Relaxed structures from a DFT study of Ti on Ni's site at the 1/2⟨110⟩ edge dislocation in Ni (Fm-3m)

They can include metastable forms and reference structures, such as a clean host or a free molecule. Learned potentials proposed many of the starting structures, and made any amorphous part.

The defect in the dipole's cell (Ni743Ti, net moment 475 μB), relaxed in RPBE with the first 504 atoms held:
744
Lattice="39.1815 0 0 0.065 24.6281 2.177 0 0 8.7077" pbc="T T T"
Ni 5.108 1.244 0.644
Ni 7.734 1.296 0.631
Ni 10.379 1.299 0.629
Ni 13.014 1.258 0.639
Ni 28.683 6.847 0.636
Ni 23.668 6.92 0.636
Ni 26.174 6.865 0.636
Ni 31.193 6.863 0.636
Ni 33.701 6.915 0.635
Ni 21.172 7.009 0.636
Ni 36.202 7.001 0.634
Ni 18.698 7.128 0.649
Ni 38.684 7.111 0.64
Ni 33.866 0.796 0.716
Ni 36.464 0.9 0.699
Ni 39.068 1.021 0.682
Ni 2.495 1.144 0.663
Ni 15.633 1.165 0.658
Ni 1.95 7.242 0.672
Ni 16.267 7.271 0.694
Ni 4.35 7.377 0.751
Ni 13.881 7.39 0.792
Ni 6.726 7.414 0.866
Ni 9.112 7.386 0.933
Ni 11.504 7.396 0.901
Ni 17.029 3.124 1.344
Ni 3.725 3.226 1.322
Ni 14.4 3.247 1.309
Ni 6.372 3.305 1.284
Ni 9.052 3.316 1.261
Ni 11.738 3.307 1.273
Ni 32.53 2.794 1.404
Ni 35.106 2.874 1.392
Ni 37.691 2.981 1.375
Ni 1.107 3.103 1.352
Ni 24.971 8.947 1.364
Ni 27.45 8.913 1.356
Ni 29.931 8.911 1.356
Ni 32.411 8.943 1.363
Ni 22.498 9.021 1.375
Ni 34.887 9.013 1.372
Ni 20.04 9.131 1.393
Ni 37.35 9.117 1.386
Ni 0.614 9.246 1.412
Ni 17.6 9.268 1.424
Ni 34.765 15.207 1.408
Ni 3.046 9.382 1.454
Ni 15.171 9.404 1.471
Ni 5.475 9.473 1.51
Ni 12.743 9.474 1.529
Ni 37.196 15.342 1.452
Ni 0.458 15.472 1.48
Ni 2.919 15.581 1.495
Ni 15.308 15.595 1.495
Ni 5.393 15.655 1.505
Ni 7.874 15.692 1.512
Ni 10.355 15.694 1.513
Ni 12.835 15.663 1.506
Ni 7.901 9.487 1.557
Ni 10.321 9.48 1.565
Ni 7.706 5.32 1.839
Ni 10.4 5.315 1.826
Ni 4.979 5.29 1.928
Ni 13.115 5.297 1.888
Ni 18.449 5.08 2.047
Ni 2.304 5.186 2.016
Ni 15.824 5.208 1.991
Ni 26.131 4.813 2.101
Ni 28.675 4.793 2.104
Ni 31.219 4.811 2.102
Ni 23.583 4.872 2.093
Ni 33.765 4.868 2.095
Ni 21.026 4.964 2.076
Ni 36.318 4.956 2.081
Ni 38.884 5.065 2.058
Ni 31.156 10.986 2.083
Ni 33.618 11.035 2.101
Ni 36.073 11.129 2.122
Ni 38.519 11.255 2.146
Ni 6.521 23.87 2.143
Ni 9.123 23.899 2.14
Ni 11.729 23.88 2.143
Ni 1.777 11.389 2.175
Ni 16.441 11.41 2.183
Ni 4.22 11.498 2.208
Ni 13.998 11.509 2.219
Ni 6.668 11.551 2.242
Ni 35.863 17.345 2.189
Ni 38.304 17.478 2.225
Ni 1.602 17.592 2.234
Ni 4.101 17.68 2.233
Ni 6.608 17.737 2.232
Ni 11.627 17.743 2.233
Ni 14.134 17.693 2.233
Ni 9.118 17.758 2.233
Ni 35.293 23.446 2.207
Ni 37.903 23.568 2.189
Ni 1.325 23.69 2.171
Ni 3.924 23.797 2.155
Ni 14.329 23.814 2.152
Ni 9.111 11.559 2.261
Ni 11.552 11.55 2.251
Ni 1.19 1.083 2.85
Ni 3.801 1.199 2.83
Ni 14.324 1.217 2.825
Ni 6.419 1.277 2.813
Ni 9.055 1.302 2.806
Ni 11.7 1.285 2.81
Ni 29.938 6.85 2.813
Ni 24.92 6.888 2.813
Ni 27.428 6.852 2.813
Ni 32.447 6.885 2.813
Ni 22.418 6.961 2.812
Ni 34.953 6.954 2.812
Ni 19.931 7.065 2.817
Ni 37.446 7.053 2.812
Ni 0.732 7.174 2.829
Ni 17.476 7.196 2.843
Ni 34.812 13.142 2.85
Ni 35.164 0.845 2.885
Ni 37.765 0.959 2.868
Ni 3.156 7.313 2.882
Ni 15.07 7.342 2.914
Ni 37.253 13.266 2.881
Ni 0.512 13.399 2.909
Ni 2.961 13.516 2.931
Ni 15.26 13.531 2.935
Ni 5.305 19.762 2.947
Ni 7.85 19.805 2.942
Ni 10.393 19.809 2.942
Ni 12.938 19.773 2.947
Ni 5.539 7.412 2.986
Ni 12.693 7.405 3.028
Ni 5.42 13.593 2.951
Ni 7.882 13.627 2.967
Ni 10.342 13.628 2.97
Ni 12.802 13.6 2.956
Ni 36.792 19.465 3.01
Ni 0.195 19.583 2.977
Ni 2.755 19.685 2.958
Ni 7.917 7.398 3.088
Ni 10.31 7.385 3.107
Ni 7.709 3.316 3.446
Ni 10.396 3.313 3.439
Ni 38.988 3.041 3.541
Ni 18.335 3.058 3.535
Ni 2.413 3.166 3.515
Ni 15.718 3.189 3.505
Ni 5.044 3.275 3.48
Ni 13.074 3.287 3.467
Ni 26.21 8.926 3.536
Ni 28.69 8.908 3.532
Ni 31.171 8.923 3.536
Ni 23.733 8.979 3.546
Ni 33.65 8.973 3.544
Ni 31.243 2.767 3.585
Ni 33.817 2.83 3.576
Ni 36.397 2.925 3.561
Ni 21.267 9.072 3.56
Ni 36.121 9.061 3.555
Ni 18.818 9.197 3.583
Ni 38.576 9.179 3.574
Ni 1.832 9.315 3.608
Ni 16.385 9.34 3.623
Ni 35.98 15.273 3.609
Ni 38.416 15.409 3.645
Ni 3.975 21.765 3.647
Ni 6.55 21.832 3.638
Ni 11.697 21.841 3.638
Ni 14.274 21.78 3.647
Ni 9.123 21.859 3.636
Ni 4.26 9.437 3.658
Ni 13.957 9.45 3.677
Ni 6.689 9.487 3.714
Ni 9.111 9.482 3.743
Ni 11.531 9.481 3.729
Ni 1.686 15.53 3.666
Ni 4.155 15.623 3.677
Ni 14.072 15.634 3.678
Ni 6.633 15.678 3.686
Ni 9.115 15.697 3.69
Ni 11.595 15.683 3.687
Ni 35.373 21.423 3.711
Ni 37.983 21.548 3.684
Ni 1.394 21.666 3.663
Ni 9.055 5.318 4.001
Ni 11.751 5.312 4.023
Ni 6.346 5.315 4.052
Ni 14.48 5.262 4.12
Ni 19.742 5.019 4.241
Ni 37.598 5.008 4.248
Ni 0.997 5.125 4.218
Ni 17.145 5.144 4.201
Ni 3.63 5.245 4.156
Ni 24.858 4.838 4.275
Ni 27.404 4.798 4.28
Ni 29.947 4.797 4.28
Ni 32.491 4.835 4.277
Ni 22.306 4.915 4.263
Ni 35.04 4.909 4.266
Ni 32.387 11.005 4.269
Ni 34.847 11.077 4.288
Ni 37.297 11.19 4.31
Ni 0.557 11.322 4.337
Ni 17.661 11.343 4.344
Ni 34.66 17.274 4.329
Ni 2.625 23.747 4.339
Ni 5.222 23.839 4.325
Ni 15.63 23.765 4.337
Ni 7.821 23.89 4.318
Ni 10.426 23.895 4.318
Ni 13.029 23.852 4.323
Ni 2.998 11.449 4.368
Ni 5.444 11.532 4.402
Ni 12.774 11.536 4.413
Ni 15.22 11.467 4.377
Ni 7.89 11.559 4.431
Ni 10.331 11.557 4.436
Ni 37.078 17.414 4.389
Ni 0.359 17.538 4.409
Ni 2.849 17.64 4.411
Ni 5.354 17.713 4.409
Ni 12.881 17.723 4.41
Ni 7.863 17.752 4.409
Ni 10.373 17.755 4.41
Ni 33.986 23.393 4.394
Ni 36.598 23.506 4.375
Ni 39.206 23.63 4.357
Ni 39.068 1.021 5.036
Ni 2.495 1.144 5.017
Ni 5.109 1.244 4.998
Ni 15.633 1.165 5.012
Ni 7.734 1.296 4.985
Ni 10.379 1.299 4.983
Ni 13.014 1.258 4.993
Ni 28.683 6.847 4.99
Ni 23.668 6.92 4.989
Ni 26.174 6.865 4.99
Ni 31.193 6.863 4.99
Ni 33.701 6.915 4.989
Ni 21.172 7.009 4.99
Ni 36.202 7.001 4.988
Ni 18.698 7.128 5.003
Ni 38.684 7.111 4.994
Ni 1.95 7.242 5.026
Ni 16.267 7.271 5.048
Ni 33.589 13.097 5.01
Ni 36.033 13.2 5.043
Ni 33.866 0.796 5.069
Ni 36.464 0.9 5.053
Ni 4.35 7.376 5.105
Ni 13.881 7.39 5.146
Ni 38.473 13.333 5.073
Ni 1.735 13.461 5.097
Ni 4.189 13.56 5.118
Ni 6.651 13.615 5.137
Ni 9.112 13.63 5.148
Ni 11.572 13.618 5.142
Ni 14.032 13.571 5.123
Ni 1.477 19.636 5.143
Ni 4.031 19.727 5.128
Ni 14.212 19.741 5.128
Ni 6.578 19.788 5.12
Ni 9.122 19.812 5.119
Ni 11.665 19.796 5.121
Ni 6.726 7.414 5.22
Ni 35.48 19.403 5.214
Ni 38.089 19.525 5.168
Ni 9.112 7.386 5.287
Ni 11.504 7.395 5.255
Ni 6.372 3.305 5.638
Ni 9.051 3.316 5.615
Ni 11.738 3.307 5.626
Ni 35.106 2.874 5.746
Ni 37.691 2.981 5.728
Ni 1.107 3.103 5.706
Ni 17.029 3.124 5.698
Ni 3.725 3.226 5.675
Ni 14.4 3.247 5.663
Ni 24.971 8.947 5.717
Ni 27.45 8.913 5.71
Ni 29.931 8.911 5.71
Ni 32.411 8.943 5.716
Ni 22.498 9.021 5.729
Ni 34.887 9.013 5.726
Ni 20.04 9.131 5.746
Ni 37.35 9.117 5.739
Ni 32.53 2.794 5.758
Ni 0.614 9.246 5.765
Ni 17.6 9.268 5.778
Ni 3.046 9.382 5.808
Ni 15.171 9.404 5.825
Ni 34.765 15.207 5.761
Ni 37.196 15.342 5.806
Ni 0.458 15.472 5.834
Ni 2.919 15.581 5.849
Ni 15.308 15.595 5.849
Ni 0.1 21.609 5.85
Ni 2.686 21.719 5.832
Ni 5.263 21.803 5.819
Ni 12.985 21.815 5.818
Ni 7.837 21.851 5.813
Ni 10.41 21.855 5.814
Ni 5.475 9.473 5.864
Ni 7.901 9.487 5.911
Ni 10.321 9.48 5.919
Ni 12.743 9.474 5.883
Ni 5.393 15.655 5.858
Ni 7.874 15.692 5.866
Ni 10.355 15.694 5.867
Ni 12.835 15.663 5.86
Ni 36.681 21.485 5.874
Ni 7.706 5.32 6.193
Ni 10.4 5.315 6.18
Ni 13.115 5.297 6.241
Ni 15.824 5.208 6.345
Ni 4.98 5.29 6.282
Ni 23.583 4.872 6.447
Ni 33.765 4.868 6.449
Ni 21.026 4.964 6.43
Ni 36.318 4.956 6.435
Ni 18.449 5.08 6.401
Ni 38.884 5.065 6.412
Ni 2.304 5.186 6.37
Ni 31.156 10.986 6.437
Ni 26.131 4.813 6.455
Ni 28.675 4.793 6.458
Ni 31.219 4.811 6.456
Ni 33.618 11.035 6.455
Ni 36.073 11.129 6.476
Ni 38.519 11.255 6.5
Ni 1.777 11.389 6.529
Ni 16.441 11.41 6.537
Ni 35.863 17.345 6.543
Ni 37.903 23.568 6.542
Ni 1.325 23.69 6.525
Ni 3.924 23.797 6.508
Ni 14.329 23.814 6.506
Ni 6.521 23.87 6.497
Ni 9.123 23.899 6.494
Ni 11.729 23.88 6.496
Ni 4.22 11.498 6.562
Ni 13.998 11.509 6.572
Ni 6.668 11.551 6.596
Ni 9.111 11.559 6.614
Ni 11.552 11.55 6.605
Ni 38.304 17.478 6.579
Ni 1.602 17.592 6.588
Ni 4.101 17.68 6.587
Ni 6.608 17.737 6.586
Ni 11.627 17.743 6.587
Ni 14.134 17.693 6.587
Ni 9.118 17.758 6.587
Ni 35.293 23.446 6.561
Ni 35.164 0.845 7.239
Ni 37.765 0.959 7.222
Ni 1.19 1.083 7.204
Ni 3.801 1.199 7.184
Ni 14.324 1.217 7.179
Ni 6.419 1.277 7.167
Ni 9.056 1.302 7.16
Ni 11.699 1.285 7.164
Ni 29.938 6.85 7.167
Ni 24.92 6.888 7.167
Ni 27.428 6.852 7.167
Ni 32.447 6.885 7.167
Ni 22.418 6.961 7.166
Ni 34.953 6.954 7.166
Ni 19.931 7.065 7.171
Ni 37.446 7.053 7.167
Ni 0.732 7.174 7.183
Ni 17.476 7.196 7.197
Ni 3.156 7.313 7.236
Ni 34.812 13.142 7.204
Ni 37.253 13.266 7.235
Ni 15.07 7.342 7.268
Ni 5.539 7.412 7.34
Ni 0.512 13.399 7.263
Ni 2.961 13.516 7.285
Ni 15.26 13.531 7.289
Ni 5.42 13.593 7.305
Ni 7.882 13.627 7.321
Ni 10.342 13.628 7.324
Ni 12.802 13.6 7.31
Ni 0.195 19.583 7.331
Ni 2.755 19.685 7.312
Ni 5.305 19.762 7.3
Ni 7.85 19.805 7.296
Ni 10.393 19.809 7.296
Ni 12.938 19.773 7.301
Ni 7.917 7.398 7.442
Ni 12.694 7.405 7.382
Ni 36.792 19.465 7.364
Ni 10.31 7.385 7.461
Ni 5.044 3.275 7.834
Ni 7.709 3.316 7.8
Ni 10.396 3.314 7.793
Ni 13.074 3.287 7.821
Ni 31.243 2.767 7.939
Ni 33.817 2.83 7.93
Ni 36.397 2.925 7.915
Ni 38.988 3.041 7.895
Ni 18.335 3.058 7.889
Ni 2.413 3.167 7.869
Ni 15.718 3.19 7.859
Ni 26.21 8.926 7.89
Ni 28.69 8.908 7.886
Ni 31.171 8.923 7.89
Ni 23.733 8.979 7.9
Ni 33.65 8.973 7.898
Ni 21.267 9.072 7.914
Ni 36.121 9.061 7.909
Ni 18.818 9.197 7.937
Ni 38.576 9.179 7.928
Ni 1.832 9.315 7.962
Ni 16.385 9.34 7.977
Ni 4.26 9.437 8.012
Ni 13.957 9.45 8.031
Ni 35.98 15.273 7.963
Ni 38.416 15.409 7.999
Ni 1.686 15.53 8.02
Ni 4.155 15.623 8.031
Ni 14.072 15.634 8.032
Ni 6.633 15.678 8.04
Ni 9.115 15.697 8.045
Ni 11.595 15.683 8.042
Ni 37.984 21.548 8.038
Ni 1.394 21.666 8.017
Ni 3.975 21.765 8.001
Ni 6.55 21.832 7.992
Ni 11.697 21.841 7.992
Ni 14.274 21.78 8.001
Ni 9.123 21.859 7.99
Ni 6.689 9.487 8.068
Ni 9.111 9.482 8.098
Ni 11.531 9.481 8.083
Ni 35.373 21.423 8.065
Ni 6.346 5.315 8.406
Ni 9.054 5.318 8.355
Ni 11.751 5.312 8.377
Ni 3.63 5.245 8.51
Ni 14.48 5.262 8.474
Ni 24.858 4.838 8.629
Ni 27.404 4.798 8.634
Ni 29.947 4.797 8.635
Ni 32.491 4.835 8.631
Ni 22.306 4.915 8.617
Ni 35.04 4.909 8.62
Ni 19.742 5.019 8.595
Ni 37.598 5.008 8.602
Ni 0.997 5.125 8.572
Ni 17.145 5.144 8.556
Ni 32.387 11.005 8.623
Ni 34.847 11.077 8.642
Ni 37.297 11.19 8.664
Ni 0.557 11.322 8.691
Ni 17.661 11.343 8.698
Ni 2.998 11.449 8.722
Ni 15.22 11.467 8.731
Ni 34.66 17.274 8.683
Ni 37.078 17.414 8.743
Ni 33.986 23.393 8.749
Ni 36.598 23.506 8.729
Ni 39.206 23.63 8.711
Ni 2.625 23.747 8.694
Ni 5.222 23.839 8.679
Ni 15.63 23.765 8.691
Ni 7.821 23.89 8.672
Ni 10.426 23.895 8.672
Ni 13.029 23.852 8.677
Ni 5.444 11.532 8.757
Ni 12.774 11.536 8.767
Ni 7.89 11.559 8.785
Ni 10.331 11.557 8.79
Ni 0.359 17.538 8.763
Ni 2.85 17.64 8.765
Ni 5.354 17.713 8.763
Ni 12.881 17.723 8.764
Ni 7.863 17.752 8.763
Ni 10.373 17.755 8.764
Ni 33.589 13.097 9.364
Ni 36.033 13.2 9.397
Ni 38.473 13.333 9.427
Ni 1.735 13.461 9.452
Ni 4.189 13.56 9.472
Ni 6.651 13.615 9.491
Ni 9.112 13.63 9.502
Ni 11.572 13.618 9.496
Ni 14.032 13.571 9.477
Ni 38.089 19.525 9.522
Ni 1.477 19.636 9.497
Ni 4.031 19.727 9.482
Ni 14.212 19.741 9.482
Ni 6.578 19.788 9.475
Ni 9.121 19.812 9.473
Ni 11.665 19.796 9.475
Ni 35.48 19.403 9.569
Ni 36.681 21.485 10.228
Ni 0.1 21.609 10.204
Ni 2.686 21.719 10.186
Ni 5.263 21.803 10.173
Ni 12.985 21.815 10.173
Ni 7.837 21.851 10.168
Ni 10.41 21.855 10.168
Ni 26.061 0.732 0.72
Ni 28.672 0.714 0.729
Ni 31.272 0.731 0.726
Ni 23.461 0.803 0.71
Ni 20.854 0.916 0.697
Ni 18.246 1.04 0.678
Ni 25.068 15.124 1.349
Ni 24.807 2.797 1.401
Ni 27.382 2.753 1.407
Ni 29.956 2.752 1.409
Ni 22.228 2.882 1.389
Ni 19.637 2.994 1.369
Ni 32.335 15.126 1.352
Ni 22.636 15.202 1.403
Ni 20.209 15.356 1.451
Ni 17.767 15.489 1.479
Ni 28.702 17.22 1.931
Ni 26.311 17.212 1.978
Ni 31.09 17.189 1.993
Ni 23.774 11.039 2.104
Ni 26.235 10.989 2.084
Ni 28.695 10.974 2.075
Ni 21.321 11.138 2.126
Ni 23.918 17.181 2.109
Ni 33.467 17.216 2.104
Ni 18.879 11.273 2.152
Ni 21.544 17.357 2.184
Ni 19.105 17.494 2.223
Ni 16.63 17.608 2.232
Ni 27.432 23.33 2.243
Ni 30.057 23.31 2.238
Ni 24.774 23.357 2.221
Ni 32.681 23.354 2.228
Ni 22.138 23.473 2.209
Ni 19.536 23.585 2.186
Ni 16.929 23.71 2.168
Ni 16.94 1.104 2.845
Ni 27.478 13.049 2.788
Ni 29.919 13.045 2.789
Ni 25.034 13.067 2.815
Ni 32.365 13.066 2.816
Ni 27.361 0.711 2.9
Ni 29.972 0.715 2.906
Ni 24.761 0.761 2.89
Ni 32.57 0.759 2.899
Ni 22.161 0.851 2.879
Ni 19.552 0.974 2.865
Ni 22.586 13.144 2.852
Ni 20.148 13.279 2.883
Ni 17.709 13.417 2.911
Ni 20.624 19.479 3.007
Ni 18.043 19.6 2.977
Ni 15.485 19.701 2.958
Ni 23.264 19.34 3.092
Ni 34.153 19.347 3.076
Ni 26.074 19.299 3.225
Ni 28.746 19.289 3.216
Ni 31.441 19.286 3.179
Ni 26.278 15.124 3.5
Ni 28.699 15.123 3.477
Ni 31.121 15.115 3.503
Ni 28.668 2.745 3.585
Ni 23.518 2.835 3.572
Ni 26.095 2.769 3.582
Ni 20.934 2.934 3.556
Ni 23.852 15.139 3.568
Ni 33.55 15.156 3.557
Ni 21.426 15.282 3.606
Ni 18.991 15.425 3.644
Ni 16.54 15.546 3.665
Ni 24.707 21.31 3.731
Ni 32.744 21.321 3.747
Ni 22.059 21.431 3.708
Ni 19.449 21.565 3.683
Ni 16.854 21.685 3.663
Ni 27.408 21.3 3.783
Ni 30.081 21.291 3.779
Ni 27.504 17.221 4.117
Ni 29.898 17.209 4.128
Ni 25.12 17.199 4.201
Ni 32.278 17.188 4.224
Ni 25.004 11.008 4.27
Ni 27.465 10.979 4.253
Ni 29.925 10.976 4.253
Ni 22.546 11.083 4.292
Ni 20.099 11.204 4.315
Ni 22.742 17.274 4.329
Ni 20.331 17.427 4.387
Ni 17.872 17.554 4.407
Ni 15.383 17.654 4.41
Ni 26.088 23.319 4.399
Ni 28.739 23.309 4.42
Ni 31.372 23.325 4.411
Ni 23.463 23.394 4.383
Ni 20.843 23.519 4.374
Ni 18.232 23.649 4.354
Ni 20.859 0.91 5.048
Ni 18.248 1.039 5.032
Ni 28.699 13.044 4.96
Ni 23.81 13.096 5.015
Ni 26.256 13.055 4.976
Ni 31.142 13.05 4.977
Ni 21.367 13.21 5.044
Ni 26.061 0.731 5.075
Ni 28.665 0.705 5.079
Ni 31.271 0.731 5.08
Ni 23.461 0.802 5.064
Ni 18.929 13.35 5.075
Ni 16.486 13.479 5.1
Ni 16.763 19.654 5.143
Ni 21.916 19.411 5.215
Ni 19.33 19.542 5.168
Ni 24.654 19.309 5.316
Ni 32.8 19.306 5.306
Ni 27.435 19.29 5.401
Ni 30.085 19.285 5.388
Ni 22.227 2.881 5.742
Ni 19.637 2.994 5.723
Ni 25.068 15.132 5.705
Ni 27.493 15.12 5.658
Ni 29.911 15.117 5.661
Ni 32.336 15.126 5.706
Ni 24.807 2.797 5.755
Ni 27.382 2.752 5.761
Ni 29.955 2.751 5.762
Ni 22.638 15.212 5.763
Ni 20.21 15.355 5.804
Ni 17.768 15.489 5.833
Ni 18.15 21.627 5.849
Ni 15.563 21.736 5.831
Ni 26.046 21.291 5.931
Ni 31.416 21.298 5.942
Ni 23.382 21.366 5.894
Ni 34.062 21.366 5.905
Ni 20.753 21.5 5.875
Ni 28.743 21.296 5.967
Ni 26.316 17.2 6.32
Ni 28.704 17.217 6.29
Ni 31.091 17.191 6.346
Ni 26.235 10.987 6.436
Ni 28.695 10.974 6.428
Ni 23.937 17.221 6.444
Ni 23.774 11.039 6.458
Ni 21.321 11.139 6.479
Ni 18.879 11.273 6.506
Ni 33.467 17.216 6.458
Ni 21.546 17.354 6.543
Ni 19.538 23.584 6.541
Ni 16.93 23.71 6.522
Ni 19.108 17.494 6.578
Ni 16.631 17.608 6.586
Ni 27.403 23.304 6.587
Ni 30.057 23.311 6.594
Ni 24.775 23.364 6.561
Ni 32.681 23.353 6.581
Ni 22.158 23.453 6.557
Ni 27.481 13.041 7.141
Ni 29.92 13.045 7.142
Ni 24.761 0.761 7.248
Ni 22.16 0.855 7.233
Ni 19.554 0.974 7.217
Ni 16.94 1.104 7.199
Ni 22.586 13.145 7.206
Ni 25.033 13.067 7.169
Ni 32.365 13.066 7.169
Ni 20.147 13.277 7.236
Ni 27.364 0.715 7.255
Ni 29.968 0.712 7.256
Ni 32.569 0.759 7.253
Ni 17.708 13.417 7.265
Ni 18.043 19.6 7.33
Ni 15.485 19.701 7.311
Ni 34.153 19.347 7.429
Ni 23.274 19.354 7.42
Ni 20.629 19.479 7.368
Ni 26.033 19.284 7.525
Ni 31.44 19.287 7.532
Ni 28.746 19.287 7.581
Ni 26.289 15.099 7.849
Ni 28.702 15.123 7.832
Ni 28.67 2.748 7.939
Ni 23.518 2.835 7.926
Ni 26.095 2.77 7.936
Ni 20.933 2.936 7.91
Ni 31.122 15.116 7.857
Ni 23.849 15.152 7.909
Ni 33.551 15.157 7.911
Ni 21.421 15.277 7.96
Ni 18.99 15.425 7.998
Ni 16.539 15.546 8.019
Ni 19.449 21.564 8.038
Ni 16.855 21.684 8.016
Ni 24.712 21.33 8.088
Ni 27.378 21.283 8.132
Ni 30.081 21.29 8.135
Ni 32.744 21.321 8.1
Ni 22.073 21.428 8.064
Ni 25.125 17.167 8.539
Ni 27.498 17.22 8.474
Ni 29.898 17.208 8.484
Ni 25.004 11.008 8.624
Ni 27.465 10.976 8.608
Ni 29.925 10.976 8.608
Ni 22.546 11.083 8.645
Ni 32.278 17.189 8.578
Ni 20.099 11.202 8.669
Ni 22.747 17.278 8.68
Ni 20.333 17.429 8.742
Ni 23.465 23.4 8.743
Ni 20.847 23.517 8.724
Ni 18.233 23.648 8.708
Ni 17.871 17.553 8.76
Ni 15.383 17.654 8.763
Ni 26.089 23.327 8.761
Ni 28.729 23.301 8.766
Ni 31.371 23.325 8.766
Ni 28.698 13.045 9.315
Ni 26.258 13.05 9.33
Ni 31.141 13.051 9.331
Ni 23.81 13.098 9.364
Ni 21.365 13.206 9.398
Ni 18.929 13.35 9.428
Ni 16.486 13.479 9.454
Ni 19.316 19.541 9.52
Ni 16.759 19.654 9.496
Ni 21.928 19.417 9.566
Ti 24.678 19.288 9.692
Ni 27.415 19.293 9.748
Ni 30.104 19.284 9.739
Ni 32.805 19.307 9.658
Ni 27.49 15.124 10.011
Ni 29.91 15.117 10.016
Ni 20.751 21.5 10.225
Ni 18.148 21.628 10.204
Ni 15.562 21.737 10.185
Ni 26.068 21.314 10.304
Ni 28.741 21.293 10.311
Ni 31.419 21.299 10.297
Ni 23.371 21.379 10.258
Ni 34.063 21.367 10.259
